Relaxed surfaces of K2Cs2Mg3F10 (I4/mmm)

Miller indices refer to the conventional cell with roughly a = 4.1 Å, c = 29.8 Å. A slab's termination, or an adsorbate's site, needn't be the most stable one. Unless it was free, the lattice is the bulk crystal's, which may come from another functional.

A (001) slab (2 Cs, 10 F, 2 K and 3 Mg atoms), relaxed in r2SCAN+rVV10:
17
Lattice="4.0876 0 0 0 4.0876 0 0 0 28.777" pbc="T T F"
F 0 0 8.195
K 2.044 2.044 8.277
Mg 0 0 10.141
F 2.044 0 10.114
F 0 2.044 10.114
F 0 0 12.269
Cs 2.044 2.044 12.259
Mg 0 0 14.389
F 2.044 0 14.389
F 0 2.044 14.389
F 0 0 16.508
Cs 2.044 2.044 16.518
Mg 0 0 18.637
F 2.044 0 18.663
F 0 2.044 18.663
K 2.044 2.044 20.5
F 0 0 20.582

A (101) slab (12 Cs, 60 F, 12 K and 18 Mg atoms), relaxed in r2SCAN+rVV10 with the first 36 atoms held:
102
Lattice="8.1753 0 0 -2.0438 15.0275 0 0 0 28.5289" pbc="T T F"
F 2.044 11.818 12.24
F 6.131 11.818 12.24
F 0 13.916 12.528
Mg 2.044 13.916 12.528
F 4.088 13.916 12.528
Mg 6.131 13.916 12.528
F 0 0.986 12.816
F 4.088 0.986 12.816
Mg 0 3.09 13.105
F 2.044 3.123 13.109
Mg 4.088 3.09 13.105
F 6.131 3.123 13.109
F 0 5.029 13.371
F 4.088 5.029 13.371
K 0 7.582 13.721
K 4.088 7.582 13.721
F 2.044 9.403 13.971
F 6.131 9.403 13.971
Cs 0 11.526 14.263
Cs 4.088 11.526 14.263
F 2.044 13.638 14.552
F 6.131 13.638 14.552
Cs 2.044 0.722 14.842
Cs 6.131 0.722 14.842
F 0 2.845 15.134
F 4.088 2.845 15.134
K 2.044 4.666 15.384
K 6.131 4.666 15.384
F 2.044 7.219 15.734
F 6.131 7.219 15.734
F 0 9.125 15.996
F 4.088 9.125 15.996
Mg 2.044 9.158 16
Mg 6.131 9.158 16
F 2.044 11.262 16.289
F 6.131 11.262 16.289
F 2.044 13.003 7.925
F -0.186 14.685 8.348
F 4.269 14.688 8.347
Mg 2.048 14.736 8.54
F 4.088 1.67 8.662
F -0.001 1.872 8.667
Mg 6.13 15.02 8.664
F 2.054 3.699 9.077
F 6.121 3.7 9.078
Mg 0 3.743 9.23
Mg 4.088 3.66 9.206
F 4.088 5.546 9.546
F 0 5.606 9.565
Cs 0.05 11.97 9.837
Cs 4.038 11.965 9.836
K -0.002 8.103 9.919
K 4.088 8.068 9.925
F 2.047 9.812 10.041
F 6.129 9.847 10.017
F 6.13 14.219 10.458
F 2.045 14.255 10.488
Cs 2.058 1.309 10.809
Cs 6.118 1.31 10.811
F 4.088 3.334 11.144
F 0 3.359 11.15
K 2.055 5.234 11.371
K 6.12 5.238 11.371
F 2.047 7.741 11.806
F 6.128 7.757 11.784
F 0 9.709 11.98
Mg 2.045 9.728 11.994
F 4.087 9.707 11.979
Mg 6.13 9.746 11.981
Mg 2.045 13.34 16.582
F 0.001 13.378 16.603
F 4.087 13.379 16.603
Mg 6.131 13.36 16.568
F 0.001 0.43 16.917
F 4.086 0.42 16.929
Mg -0.009 2.463 17.126
F 2.044 2.486 17.131
Mg 4.096 2.46 17.127
F 6.131 2.478 17.132
F -0.034 4.427 17.343
F 4.121 4.426 17.343
K 4.146 6.95 17.572
K -0.058 6.951 17.576
F 2.046 8.936 17.975
F 6.13 8.862 17.977
F 2.043 13.134 18.523
F 6.132 13.17 18.497
Cs -0.044 11.091 18.635
Cs 4.132 11.096 18.636
Cs 2.043 0.094 19.119
Cs 6.132 0.109 19.13
F -0.015 2.304 19.1
F 4.102 2.305 19.102
K 2.043 3.909 19.233
K 6.13 4.067 19.181
F 2.048 6.327 19.163
F 6.133 6.561 19.526
Mg 2.046 8.09 19.669
Mg 6.126 8.407 19.871
F 0.189 8.365 20.034
F 3.905 8.364 20.034
F 6.132 10.087 20.616

A (112) slab (8 Cs, 40 F, 8 K and 12 Mg atoms), relaxed in r2SCAN+rVV10:
68
Lattice="5.7808 0 0 0 15.1658 0 0 0 28.2372" pbc="T T F"
K 5.765 5.27 8.39
F 4.974 14.067 8.518
F 0.059 11.051 8.552
F 5.773 7.704 8.715
Cs 2.977 11.942 8.976
F 1.37 3.521 9.424
F 4.389 3.512 9.423
Mg 0.01 9.412 9.359
Cs 2.89 1.205 9.477
Mg 5.65 14.42 10.165
F 0.009 1.117 10.284
F 4.291 9.527 10.528
F 1.473 9.505 10.555
Mg 5.77 3.107 10.733
K 2.878 4.826 11.13
F 1.441 13.818 11.076
F 5.76 4.995 11.297
F 4.225 13.831 11.275
F 2.887 7.346 11.78
K 5.766 7.414 11.779
Mg 2.879 9.276 11.916
F 1.432 2.723 12.117
F 4.301 2.709 12.102
F 2.856 11.518 12.172
Cs 5.752 11.458 12.202
Mg 2.83 13.535 12.665
F 2.844 0.358 13.068
Cs 5.748 0.439 13.171
F 1.409 9.134 13.325
F 4.337 9.139 13.318
Mg 2.868 2.427 13.448
K 5.76 4.343 13.854
F 2.874 4.365 13.862
F 1.395 13.239 14.091
F 4.286 13.236 14.146
F 5.765 6.945 14.375
K 2.869 6.967 14.383
Mg 5.758 8.883 14.789
F 1.447 2.171 14.92
F 4.299 2.176 14.913
Cs 2.857 10.871 15.067
F 5.734 10.952 15.17
Mg 5.721 12.94 15.572
Cs 2.862 15.018 16.035
F 1.411 8.601 16.135
F 4.322 8.587 16.121
F 5.747 14.958 16.065
Mg 5.769 2.034 16.321
K 2.876 3.895 16.458
F 5.778 3.963 16.457
F 2.87 6.315 16.94
F 1.334 12.644 16.963
K 5.768 6.484 17.107
F 4.331 12.658 17.161
Mg 2.88 8.203 17.504
F 1.401 1.783 17.709
F 4.363 1.805 17.682
F 2.899 10.193 17.953
Mg 2.759 12.056 18.072
F 1.498 7.798 18.814
F 4.261 7.789 18.813
Cs 5.78 10.105 18.76
Mg 2.901 1.898 18.879
Cs 0.087 14.533 19.262
F 2.882 3.606 19.523
F 2.949 0.259 19.685
F 2.084 12.408 19.719
K 2.874 6.04 19.848

A (100) slab (10 Cs, 50 F, 10 K and 15 Mg atoms), relaxed in r2SCAN+rVV10:
85
Lattice="4.0876 0 0 0 29.7756 0 0 0 24.5553" pbc="T T F"
F 2.044 0 8.005
F 0 2.054 8.043
Cs 0 12.714 7.964
Cs 0 17.061 7.964
F 0 27.721 8.043
F 2.044 4.126 8.138
F 2.044 25.649 8.138
Mg 0 0 8.191
F 2.044 14.888 8.224
Mg 0 4.1 8.303
F 2.044 10.5 8.29
F 2.044 19.276 8.29
Mg 0 25.676 8.303
F 0 6.045 8.368
F 0 23.73 8.368
K 0 8.644 8.492
K 0 21.131 8.492
F 2.044 12.762 10.136
F 2.044 17.014 10.136
F 0 0 10.203
Cs 2.044 2.05 10.164
K 2.044 5.994 10.226
F 0 14.888 10.161
Mg 2.044 14.888 10.178
K 2.044 23.782 10.226
Cs 2.044 27.726 10.164
F 0 4.127 10.28
F 2.044 8.652 10.332
F 0 10.64 10.252
Mg 2.044 10.654 10.252
F 0 19.136 10.252
Mg 2.044 19.122 10.252
F 2.044 21.124 10.332
F 0 25.648 10.28
Mg 0 0 12.278
F 2.044 0 12.278
F 0 2.045 12.278
Mg 0 4.139 12.278
F 2.044 4.173 12.278
F 0 6.11 12.278
K 0 8.729 12.278
F 2.044 10.655 12.278
Cs 0 12.792 12.278
F 2.044 14.888 12.278
Cs 0 16.984 12.278
F 2.044 19.121 12.278
K 0 21.047 12.278
F 0 23.666 12.278
Mg 0 25.637 12.278
F 2.044 25.603 12.278
F 0 27.731 12.278
F 2.044 8.652 14.223
F 2.044 21.124 14.223
F 0 4.127 14.275
K 2.044 5.994 14.329
F 0 10.64 14.304
Mg 2.044 10.654 14.303
F 0 19.136 14.304
Mg 2.044 19.122 14.303
K 2.044 23.782 14.329
F 0 25.648 14.275
F 0 0 14.352
Cs 2.044 2.05 14.392
F 2.044 12.762 14.419
F 0 14.888 14.394
Mg 2.044 14.888 14.378
F 2.044 17.014 14.419
Cs 2.044 27.726 14.392
K 0 8.644 16.063
K 0 21.131 16.063
F 0 6.045 16.187
F 0 23.73 16.187
Mg 0 4.1 16.252
F 2.044 10.5 16.265
F 2.044 14.888 16.332
F 2.044 19.276 16.265
Mg 0 25.676 16.252
Mg 0 0 16.364
F 2.044 4.126 16.417
F 2.044 25.649 16.417
F 2.044 0 16.55
F 0 2.054 16.513
F 0 27.721 16.513
Cs 0 12.714 16.592
Cs 0 17.061 16.592

A (110) slab (8 Cs, 40 F, 8 K and 12 Mg atoms), relaxed in r2SCAN+rVV10:
68
Lattice="5.7808 0 0 -2.8904 14.8878 0 0 0 27.9416" pbc="T T F"
F 4.784 0 8.146
F 4.429 4.377 8.469
F 1.539 10.511 8.469
Cs 2.915 2.082 8.878
Cs 0.025 12.806 8.878
F 0.023 2.13 9.654
F 2.913 12.758 9.654
Mg 5.656 0 9.775
K 2.982 6.158 9.776
K 0.092 8.73 9.776
Mg -0.12 4.194 9.873
F 0.214 6.133 9.938
F 3.105 8.755 9.938
Mg 2.77 10.694 9.873
F 1.457 0 10.903
F 4.201 0 11.026
F 1.527 4.094 10.97
F -1.364 10.794 10.97
F 4.311 4.237 11.247
F 1.421 10.651 11.247
Mg 2.812 0 12.446
Cs -0.054 2.062 12.542
F 2.835 2.054 12.456
Mg 2.815 4.136 12.523
Mg -0.075 10.751 12.523
F -0.056 12.834 12.456
Cs 2.836 12.826 12.542
K -0.037 6.109 12.619
F 2.791 6.133 12.556
F -0.099 8.754 12.556
K 2.854 8.779 12.619
F 1.35 4.192 13.921
F -1.541 10.696 13.921
F 1.387 0 13.954
F 4.278 0 13.988
F 4.24 4.192 14.02
F 1.35 10.696 14.02
K 2.854 6.109 15.323
K -0.037 8.779 15.323
Cs 2.836 2.062 15.4
Mg -0.075 4.136 15.418
F -0.099 6.133 15.385
F 2.791 8.754 15.385
Mg 2.815 10.751 15.418
Cs -0.054 12.826 15.4
Mg 5.702 0 15.496
F -0.056 2.054 15.486
F 2.835 12.834 15.486
F 1.421 4.237 16.694
F -1.47 10.651 16.694
F 1.311 0 16.916
F 4.348 0 17.038
F 4.417 4.094 16.971
F 1.527 10.794 16.971
F 3.105 6.133 18.004
F 0.214 8.755 18.004
Mg 2.77 4.194 18.069
Mg -0.12 10.694 18.069
Mg 2.766 0 18.167
K 0.092 6.158 18.166
K 2.982 8.73 18.166
F 2.913 2.13 18.287
F 0.023 12.758 18.287
Cs 0.025 2.082 19.064
Cs 2.915 12.806 19.064
F 1.539 4.377 19.472
F -1.352 10.511 19.472
F 1.894 0 19.796

A (101) slab (12 Cs, 60 F, 12 K and 18 Mg atoms), relaxed in r2SCAN+rVV10:
102
Lattice="8.1753 0 0 -2.0438 15.0275 0 0 0 28.5289" pbc="T T F"
F 0 0.395 8.195
Cs 1.977 2.401 8.219
Cs 6.199 2.398 8.219
F 4.087 4.585 8.833
F 0.001 4.664 8.807
K 2.027 6.402 9.248
K 6.147 6.388 9.239
F 2.041 8.891 9.681
F 6.134 8.87 9.665
F 0.008 10.784 9.728
F 4.08 10.784 9.727
F 6.132 12.74 9.823
Mg 2.043 10.803 9.886
Mg 6.133 10.772 9.874
F 2.044 12.82 9.855
Mg 6.132 14.705 9.937
F 0.05 14.878 10.03
F 4.038 14.878 10.03
F 4.088 1.739 10.115
F 0 2.274 10.334
Mg 2.044 14.768 10.28
Mg 0 4.218 10.733
F 2.079 4.23 10.74
F 6.096 4.229 10.74
Mg 4.088 4.306 10.749
F -0.001 6.163 11.124
F 4.088 6.213 11.126
K 0.006 8.727 11.534
K 4.081 8.746 11.537
F 6.133 10.537 11.845
F 2.043 10.57 11.849
Cs -0.018 12.631 11.979
Cs 4.105 12.631 11.979
F 6.131 14.689 12.106
Cs 2.036 1.754 12.333
Cs 6.139 1.754 12.333
F 2.044 14.664 12.257
F 0 3.918 12.726
F 4.088 3.877 12.688
K 2.028 5.783 13.069
K 6.147 5.788 13.074
F 2.04 8.363 13.536
F 6.135 8.362 13.582
F -0.003 10.292 13.831
Mg 2.043 10.321 13.836
F 4.091 10.291 13.832
Mg 6.132 10.319 13.842
F 2.044 12.41 14.097
F 6.131 12.412 14.069
Mg 6.131 14.48 14.217
F 0 14.472 14.264
Mg 2.044 14.463 14.312
F 4.088 14.472 14.264
F 0 1.505 14.432
F 4.088 1.504 14.459
Mg 0.001 3.595 14.693
F 2.047 3.623 14.698
Mg 4.087 3.597 14.687
F 6.128 3.625 14.697
F 4.084 5.554 14.947
F 0.004 5.553 14.993
K 0.016 8.133 15.46
K 4.072 8.128 15.455
F 2.044 9.998 15.802
F 6.131 10.039 15.841
Cs 0.008 12.161 16.196
Cs 4.08 12.161 16.196
F 6.131 14.279 16.272
F 2.044 14.254 16.423
Cs 2.062 1.285 16.55
Cs 6.114 1.285 16.55
F 0.001 3.345 16.68
F 4.087 3.379 16.684
K 2.038 5.188 16.995
K 6.138 5.17 16.992
F 6.131 7.703 17.403
F 2.044 7.753 17.405
Mg 6.131 9.609 17.78
F -0.035 9.685 17.789
Mg 2.044 9.698 17.796
F 4.123 9.687 17.789
F 2.044 11.642 18.195
Mg 6.132 14.175 18.249
F 6.132 12.177 18.414
F -0.05 14.065 18.499
F 4.137 14.065 18.499
Mg 0.001 3.112 18.643
Mg 2.043 14.238 18.592
F 0 1.096 18.674
F 4.087 1.176 18.706
Mg 4.087 3.143 18.655
F 2.036 3.131 18.801
F 6.139 3.131 18.802
F 0.002 5.024 18.848
F 4.085 5.045 18.864
K 0.017 7.514 19.281
K 4.072 7.527 19.29
F 2.042 9.252 19.722
F 6.132 9.33 19.696
Cs 0.067 11.515 20.31
Cs 4.021 11.517 20.31
F 2.043 13.521 20.334

A (211) slab (12 Cs, 60 F, 12 K and 18 Mg atoms), relaxed in r2SCAN+rVV10 with the first 41 atoms held:
102
Lattice="9.1402 0 0 2.7421 14.9159 0 0 0 28.6284" pbc="T T F"
K 8.226 6.269 12.115
F 3.656 4.434 12.228
Cs 8.226 2.296 12.359
F 3.656 0.168 12.49
Cs 10.968 12.956 12.62
F 6.398 10.818 12.752
K 1.828 8.983 12.864
F 1.828 6.411 13.022
Mg 1.828 4.458 13.142
F 6.398 4.49 13.14
F 1.828 2.338 13.272
Mg 1.828 0.224 13.402
F 6.398 0.224 13.402
F 4.57 13.026 13.532
Mg 4.57 10.906 13.662
F 9.14 10.874 13.664
F 4.57 8.953 13.782
K 4.57 6.381 13.94
F 9.14 4.546 14.052
Cs 4.57 2.408 14.184
F 9.14 0.28 14.314
Cs 7.312 13.068 14.445
F 2.742 10.93 14.576
K 7.312 9.095 14.689
F 7.312 6.523 14.847
F 2.742 4.602 14.965
Mg 7.312 4.57 14.967
F 7.312 2.45 15.097
F 2.742 0.336 15.227
Mg 7.312 0.336 15.227
F 10.054 13.138 15.356
F 5.484 10.986 15.488
Mg 10.054 11.018 15.486
F 10.054 9.065 15.606
K 10.054 6.493 15.764
F 5.484 4.658 15.877
Cs 0.914 2.52 16.008
F 5.484 0.392 16.139
Cs 3.656 13.18 16.269
F 8.226 11.042 16.401
K 3.656 9.207 16.513
F 10.843 10.52 8.427
Cs 8.983 12.731 8.665
F 4.101 14.878 8.701
F 9.488 5.81 9.168
K 9.242 8.742 9.357
F 9.07 2.266 9.503
Mg 8.932 4.13 9.781
F 7.446 14.88 9.834
F 2.608 12.791 9.852
Mg 11.856 14.889 9.907
Cs 2.861 2.021 10.036
F 7.372 10.544 10.068
Mg 2.508 10.764 10.115
F 2.808 8.822 10.309
F 7.184 4.398 10.42
Cs 5.528 12.871 10.441
K 2.705 6.298 10.505
F 7.325 0.053 10.591
F 9.976 10.706 11.036
F 5.276 6.201 11.094
K 5.502 8.857 11.19
F 5.441 2.351 11.331
F 0.958 4.333 11.314
Mg 5.508 4.312 11.484
Mg 5.495 0.096 11.562
F 0.965 0.151 11.571
F 8.23 12.883 11.624
F 3.723 10.849 11.735
Mg 8.184 10.803 11.865
F 8.228 8.78 11.959
F 3.651 6.654 16.51
F 8.263 4.702 16.731
Mg 3.648 4.674 16.801
F 3.67 2.581 16.926
F 8.186 0.357 17.079
Mg 3.732 0.5 17.1
Mg 6.316 11.166 17.206
F 10.969 11.203 17.215
F 6.48 13.144 17.231
F 6.531 9.286 17.47
F 1.785 4.718 17.582
K 6.374 6.583 17.665
F 1.928 0.476 17.903
F 9.39 7.012 18.138
F 4.63 11.252 18.223
Cs 6.462 2.744 18.335
K 9.248 9.427 18.408
F 4.417 4.884 18.541
Mg 0.226 0.19 18.629
Mg 9.25 5.193 18.628
Cs 8.991 13.361 18.653
F 4.514 0.645 18.825
F 2.832 9.295 18.931
Mg 2.775 11.212 18.962
F 2.841 13.281 19.086
F 7.533 5.097 19.334
K 2.809 6.793 19.283
F 9.036 1.704 19.569
F 10.312 11.246 19.946
Cs 2.732 2.759 19.998
F 1.202 5.067 20.159

A (114) slab (8 Cs, 40 F, 8 K and 12 Mg atoms), relaxed in r2SCAN+rVV10:
68
Lattice="5.7808 0 0 2.8904 15.9707 0 0 0 28.9504" pbc="T T F"
F 2.831 8.375 8.217
F 2.91 4.984 8.827
Cs 5.956 9.559 9.04
Mg 2.895 6.799 9.127
F 2.385 11.596 9.11
K 5.74 2.484 9.91
F 4.357 7.025 10.346
F 1.42 6.988 10.356
Cs 5.757 14.178 10.408
F 1.348 0.536 10.723
F 4.37 0.53 10.725
Mg 2.795 12.037 10.814
F 2.867 13.898 11.117
K 2.859 4.721 11.34
F 5.753 4.667 11.252
Mg 5.759 6.579 11.651
F 4.348 11.316 11.65
F 7.117 11.309 11.784
Mg 8.641 15.835 11.918
Cs 2.861 8.751 12.232
F 5.75 8.819 12.27
K 2.858 1.419 12.693
F 5.745 1.614 12.842
F 1.433 6.238 13.034
F 4.284 6.239 13.029
Mg 5.724 10.75 13.097
F 4.316 15.158 13.2
F 7.176 15.152 13.196
F 2.86 3.925 13.757
K 5.746 3.977 13.78
F 5.732 12.67 13.843
Cs 2.851 12.726 13.939
Mg 2.856 5.799 14.46
F 4.283 10.22 14.453
F 7.173 10.213 14.497
Mg 5.746 14.635 14.49
Cs 5.741 7.708 15.012
F 2.841 7.763 15.107
F 2.86 0.538 15.193
K 5.746 0.485 15.17
F 1.426 5.275 15.751
F 4.286 5.281 15.755
Mg 2.833 9.683 15.854
F 4.323 14.195 15.917
F 7.175 14.194 15.922
F 5.745 2.849 16.108
K 2.858 3.043 16.257
F 2.859 11.614 16.68
Cs 5.751 11.682 16.718
Mg 5.751 4.598 17.032
F 4.226 9.125 17.166
F 7.238 9.117 17.3
Mg 2.869 13.854 17.3
K 5.749 15.712 17.61
F 2.862 15.767 17.699
F 5.757 6.535 17.834
Mg 5.686 8.396 18.137
F 1.348 3.927 18.227
F 4.37 3.932 18.226
Cs 2.867 6.256 18.543
F 4.311 13.445 18.594
F 7.248 13.408 18.604
K 5.74 1.979 19.041
F 5.275 8.838 19.84
Mg 5.786 13.634 19.823
Cs 3.066 10.875 19.911
F 5.8 15.45 20.124
F 5.721 12.058 20.734

A (113) slab (16 Cs, 80 F, 16 K and 24 Mg atoms), relaxed in r2SCAN+rVV10 with the first 64 atoms held:
136
Lattice="5.7808 0 0 2.8904 31.0125 0 0 0 29.5591" pbc="T T F"
F 5.781 5.918 12.353
K 2.89 6.001 12.377
F 1.445 1.275 12.506
F 4.336 1.275 12.506
Mg 2.89 16.75 12.497
F 1.445 12.274 12.698
F 4.336 12.274 12.698
Mg 2.89 27.78 12.698
Mg 5.781 7.797 12.9
F 4.336 23.272 12.891
F 7.226 23.272 12.891
K 5.781 18.546 13.02
F 2.89 18.629 13.044
F 2.89 29.813 13.29
Cs 5.781 29.827 13.294
Cs 2.89 9.823 13.49
F 5.781 9.837 13.494
F 5.781 21.02 13.74
K 2.89 21.103 13.764
Mg 5.781 0.84 13.884
F 4.336 16.377 13.893
F 7.226 16.377 13.893
Mg 5.781 11.87 14.086
F 4.336 27.376 14.086
F 7.226 27.376 14.086
F 1.445 7.362 14.278
F 4.336 7.362 14.278
Mg 5.781 22.899 14.287
K 2.89 2.636 14.407
F 5.781 2.719 14.431
Cs 2.89 13.916 14.682
F 5.781 13.903 14.678
Cs 2.89 24.925 14.877
F 5.781 24.939 14.881
F 2.89 5.11 15.128
K 5.781 5.193 15.152
F 1.445 0.467 15.281
F 4.336 0.467 15.281
Mg 5.781 15.942 15.272
F 1.445 11.465 15.473
F 4.336 11.465 15.473
Mg 5.781 26.972 15.473
Mg 2.89 6.989 15.675
F 4.336 22.464 15.666
F 7.226 22.464 15.666
K 2.89 17.738 15.795
F 5.781 17.821 15.819
Cs 2.89 29.018 16.069
F 5.781 29.005 16.065
F 2.89 9.028 16.269
Cs 5.781 9.015 16.265
F 2.89 20.212 16.515
K 5.781 20.295 16.539
Mg 2.89 0.032 16.659
F 4.336 15.569 16.668
F 7.226 15.569 16.668
Mg 2.89 11.061 16.861
F 4.336 26.568 16.861
F 7.226 26.568 16.861
F 1.445 6.554 17.053
F 4.336 6.554 17.053
Mg 2.89 22.091 17.063
K 5.781 1.828 17.182
F 2.89 1.911 17.206
F 5.794 25.151 7.958
F 6.203 28.309 8.622
F 5.739 21.805 8.746
Cs 2.704 26.344 8.694
K 2.884 4.099 9.047
Mg 5.745 23.628 8.953
F 2.796 9.827 9.528
F 2.865 6.502 9.643
F 1.505 2.229 9.884
F 4.266 2.23 9.885
Cs 8.658 30.94 9.862
F 3.491 12.733 9.973
Cs 5.636 10.686 10.132
F 4.285 23.907 10.171
F 7.219 23.882 10.178
Mg 2.848 8.197 10.333
K 2.885 19.151 10.294
Mg 5.827 28.874 10.293
F 5.769 30.745 10.508
Cs 5.74 15 11.044
Mg 2.885 1.742 11.163
F 4.272 17.271 11.204
F 7.28 17.274 11.205
F 2.884 21.59 11.212
F 4.279 28.228 11.207
K 5.776 21.668 11.253
F 7.3 28.233 11.313
F 1.393 8.247 11.549
F 4.345 8.249 11.524
Mg 2.879 23.535 11.494
K 5.778 3.42 11.716
Mg 2.916 12.961 11.671
F 2.888 3.588 11.855
F 2.839 14.816 11.918
Cs 5.771 25.725 11.962
F 2.883 25.808 12.018
F 2.883 13.033 17.542
Cs 5.771 13.116 17.597
F 2.839 24.025 17.641
F 5.778 4.241 17.704
K 2.888 4.409 17.844
Mg 2.916 25.881 17.888
F 4.345 30.593 18.035
F 7.174 30.595 18.01
Mg 2.879 15.307 18.065
F 1.519 10.608 18.246
K 5.776 17.173 18.306
F 2.884 17.252 18.347
Mg 5.776 6.087 18.396
F 4.279 10.614 18.352
F 4.272 21.57 18.355
F 7.28 21.567 18.355
Cs 5.74 23.841 18.515
F 5.769 8.096 19.051
Mg 8.629 30.644 19.226
Mg 5.827 9.968 19.266
K 2.885 19.69 19.265
F 4.285 14.934 19.388
F 1.438 14.959 19.381
Cs 5.636 28.155 19.427
F 3.491 26.108 19.586
F 1.375 5.599 19.674
F 4.395 5.6 19.675
Cs 2.878 7.901 19.697
F 5.755 1.327 19.916
F 2.796 29.014 20.031
K 5.775 3.729 20.512
Mg 5.745 15.213 20.606
F 5.739 17.036 20.813
F 6.203 10.532 20.937
Cs 2.704 12.497 20.865
F 5.794 13.691 21.601

A (213) slab (12 Cs, 60 F, 12 K and 18 Mg atoms), relaxed in r2SCAN+rVV10 with the first 43 atoms held:
102
Lattice="9.1402 0 0 -0.914 15.1382 0 0 0 28.5481" pbc="T T F"
Cs 6.398 3.587 12.09
F 0 7.752 12.252
Mg 2.742 12.291 12.346
F 7.312 12.259 12.352
F 1.828 1.49 12.476
Mg 0 5.827 12.607
F 4.57 5.859 12.601
F 2.742 10.367 12.7
Cs 5.484 14.532 12.862
F 0 3.738 12.992
K 2.742 7.832 13.167
F 0.914 12.425 13.25
Mg 0 1.656 13.375
F 4.57 1.656 13.375
F 7.312 6.025 13.5
K 5.484 10.617 13.583
F 8.226 14.711 13.759
Cs 2.742 3.918 13.888
F 5.484 8.083 14.05
F 3.656 12.59 14.149
Mg 8.226 12.623 14.143
F 7.312 1.821 14.274
F 0.914 6.19 14.399
Mg 5.484 6.158 14.405
F 8.226 10.698 14.498
Cs 1.828 14.863 14.66
F 5.484 4.069 14.789
K 8.226 8.163 14.965
F 6.398 12.756 15.048
F 0.914 1.987 15.173
Mg 5.484 1.987 15.173
F 3.656 6.356 15.298
K 1.828 10.948 15.381
F 4.57 15.042 15.557
Cs 8.226 4.249 15.686
F 1.828 8.414 15.848
F 0 12.921 15.947
Mg 4.57 12.954 15.941
F 3.656 2.152 16.072
Mg 1.828 6.489 16.202
F 6.398 6.521 16.197
F 4.57 11.029 16.296
Cs 8.226 0.056 16.458
F 7.842 4.345 8.222
K 7.028 9.827 8.267
F 8.38 1.034 8.73
F 7.076 7.457 8.909
F 5.233 11.464 8.939
Cs 3.468 13.771 8.941
Mg 7.103 5.637 9.243
Cs 0.916 3.175 9.595
F 7.986 11.612 9.698
F 2.832 0.958 9.814
F 5.338 5.337 9.932
Mg 7.239 0.679 10.075
F 6.21 13.922 10.147
K 3.639 9.91 10.227
F 5.487 1.15 10.623
F 3.623 7.398 10.633
F 1.957 11.903 10.608
Mg 6.279 11.913 10.554
Cs 0.042 14.096 10.615
Mg 3.654 5.506 10.946
F 8.118 5.523 10.891
F 3.603 3.466 11.14
F 6.225 10.017 11.103
Mg 3.611 1.364 11.488
K 6.379 7.587 11.487
F 8.244 1.303 11.614
F 4.558 12.15 11.556
F 1.81 5.566 11.689
K -0.012 10.345 11.684
F 2.741 14.371 11.936
K 4.476 8.473 16.629
F 1.808 4.429 16.672
Mg 1.878 2.356 16.973
K 7.319 11.356 16.97
F 2.785 13.207 16.959
F 6.341 2.201 17.094
F -0.068 6.631 17.075
F 7.515 9.003 17.417
F 1.861 0.142 17.452
Mg 0.916 13.26 17.581
F 5.543 13.336 17.745
F 0.079 2.417 17.896
Cs 4.609 4.73 17.877
Mg 7.36 7.179 17.89
F 2.575 6.851 17.96
F 0.898 11.395 18.001
K 1.001 8.882 18.312
Cs 4.39 0.446 18.571
Mg 7.514 2.192 18.63
F 2.7 2.691 18.683
F 5.674 7.396 18.741
F -0.729 13.483 18.661
Mg 6.648 13.6 19.272
F 7.325 0.414 19.412
F 7.163 3.759 19.481
Cs 0.867 4.959 19.503
F 8.321 7.453 19.557
K 6.622 9.429 19.989
F 6.384 12.057 20.234
